Relaxed point defects in Tl2Mn2O7 (Fd-3m)

Each is one defect in a periodic cell, named by the atoms that it adds and removes. Nearby atoms may have rearranged, and its site needn't be the most stable one. Unless it was free, the lattice is the bulk crystal's, which may come from another functional.

One O vacancy (Mn24O83Tl24, net moment 72 μB), relaxed in r2SCAN+U:
131
Lattice="9.9201 -4.9601 4.9601 -4.9601 4.9601 9.9201 -19.8403 4.9601 24.8004" pbc="T T T"
Mn 4.956 -2.479 2.478
O 1.736 -1.239 3.717
Tl 0.027 0.011 4.954
O 3.72 -1.238 5.705
O -1.719 1.242 6.198
Tl 4.95 -2.481 7.439
Mn -2.474 0.01 7.431
Mn -4.95 2.48 7.43
O -3.717 1.242 8.163
O 0.742 -1.238 8.678
O 3.704 -1.239 8.679
O -1.241 0.744 8.678
O -6.199 1.727 8.681
O -4.215 3.717 8.679
O 6.204 -3.718 9.17
Mn -0.003 -0.003 9.915
Mn -7.449 2.481 9.93
Tl -2.491 2.453 9.914
Mn -4.963 4.954 9.917
O -6.201 3.717 10.665
O -3.771 1.192 11.109
O 6.204 -1.73 11.158
O 1.24 -0.753 11.158
O -0.753 1.24 11.158
O -3.722 4.199 11.157
O 3.72 -1.243 11.654
Tl -2.497 -0.004 12.373
Mn 2.479 -0.003 12.399
Mn -9.923 2.483 12.406
Tl -4.965 2.452 12.389
Tl -7.435 4.954 12.405
O 1.238 1.239 13.143
O -1.24 -1.243 13.621
O 1.734 -1.244 13.64
O -6.203 0.744 13.64
O -1.243 1.734 13.638
O -9.175 3.721 13.643
O -6.192 3.711 13.648
O -3.722 1.241 14.127
Mn -4.964 0.002 14.879
Tl -0.009 0.006 14.869
Tl -7.452 2.486 14.908
Mn -2.482 2.482 14.877
Mn -9.911 4.97 14.88
O -11.16 3.72 15.633
O 1.238 -1.73 16.123
O -5.713 1.242 16.12
O -1.738 1.24 16.12
O 1.241 1.237 16.121
O -3.721 3.233 16.119
O -8.678 4.237 16.119
O -1.241 -1.24 16.614
O -6.201 3.722 16.616
Mn -2.482 0.001 17.363
Mn -4.963 2.485 17.363
Tl -10.007 2.566 17.448
Tl -12.311 4.872 17.448
O -3.721 1.242 18.114
O -3.227 -1.24 18.604
O -1.24 0.747 18.603
O -6.201 1.739 18.601
O -14.125 3.718 18.602
O -8.191 3.721 18.6
O -8.678 1.239 19.116
Mn -7.434 2.472 19.848
Tl -12.312 2.565 19.755
Tl -10.005 4.873 19.755
Tl -4.935 0 19.857
Tl -2.485 2.465 19.856
Mn -14.879 4.968 19.851
O -6.201 3.719 20.581
O -6.678 1.238 21.082
O -3.666 1.188 21.132
O -0.724 1.24 21.081
O -8.678 3.204 21.081
O -13.64 4.237 21.084
O -11.677 6.202 21.083
O -11.159 3.721 21.57
Mn -7.432 -0.004 22.324
Mn -9.911 2.471 22.322
Tl -4.935 2.463 22.321
Tl -17.356 4.956 22.327
Mn -12.41 4.97 22.327
O -8.676 1.237 23.071
O -13.643 6.203 23.081
O -6.195 0.743 23.561
O -11.16 1.735 23.558
O -16.111 3.712 23.569
O -13.144 3.723 23.56
O -9.175 3.72 23.559
O -16.121 6.695 23.563
O -3.719 1.239 24.077
Mn -12.402 2.484 24.799
Tl -7.442 2.487 24.798
Tl -14.885 4.971 24.828
Mn -17.37 7.43 24.8
O -11.163 3.723 25.546
O -8.68 1.24 26.043
O -5.71 1.241 26.043
O -13.642 3.233 26.039
O -8.682 4.218 26.042
O -16.637 6.197 26.039
O -13.692 6.252 26.089
O -16.123 3.72 26.536
Tl -9.929 2.492 27.274
Mn -17.37 4.954 27.27
Tl -12.417 4.988 27.284
Mn -19.839 7.429 27.272
O -18.601 6.197 28.004
O -11.161 0.746 28.52
O -14.135 3.722 28.52
O -11.161 3.739 28.523
O -16.12 5.71 28.519
O -21.076 6.694 28.521
O -8.683 1.237 29.011
Tl -12.402 2.482 29.753
Mn -14.871 4.958 29.769
Mn -22.313 7.442 29.758
O -21.076 8.68 30.507
O -18.552 6.251 30.949
O -10.67 1.237 30.999
O -8.68 3.203 31.001
O -13.637 4.209 31.003
O -15.605 6.2 31.001
O -11.155 3.719 31.497
Tl -17.367 4.977 32.223
Tl -19.813 7.446 32.229
O -13.142 3.72 33.481
O -18.601 6.201 33.968
Tl -14.89 4.962 34.721
O -16.618 6.201 35.96
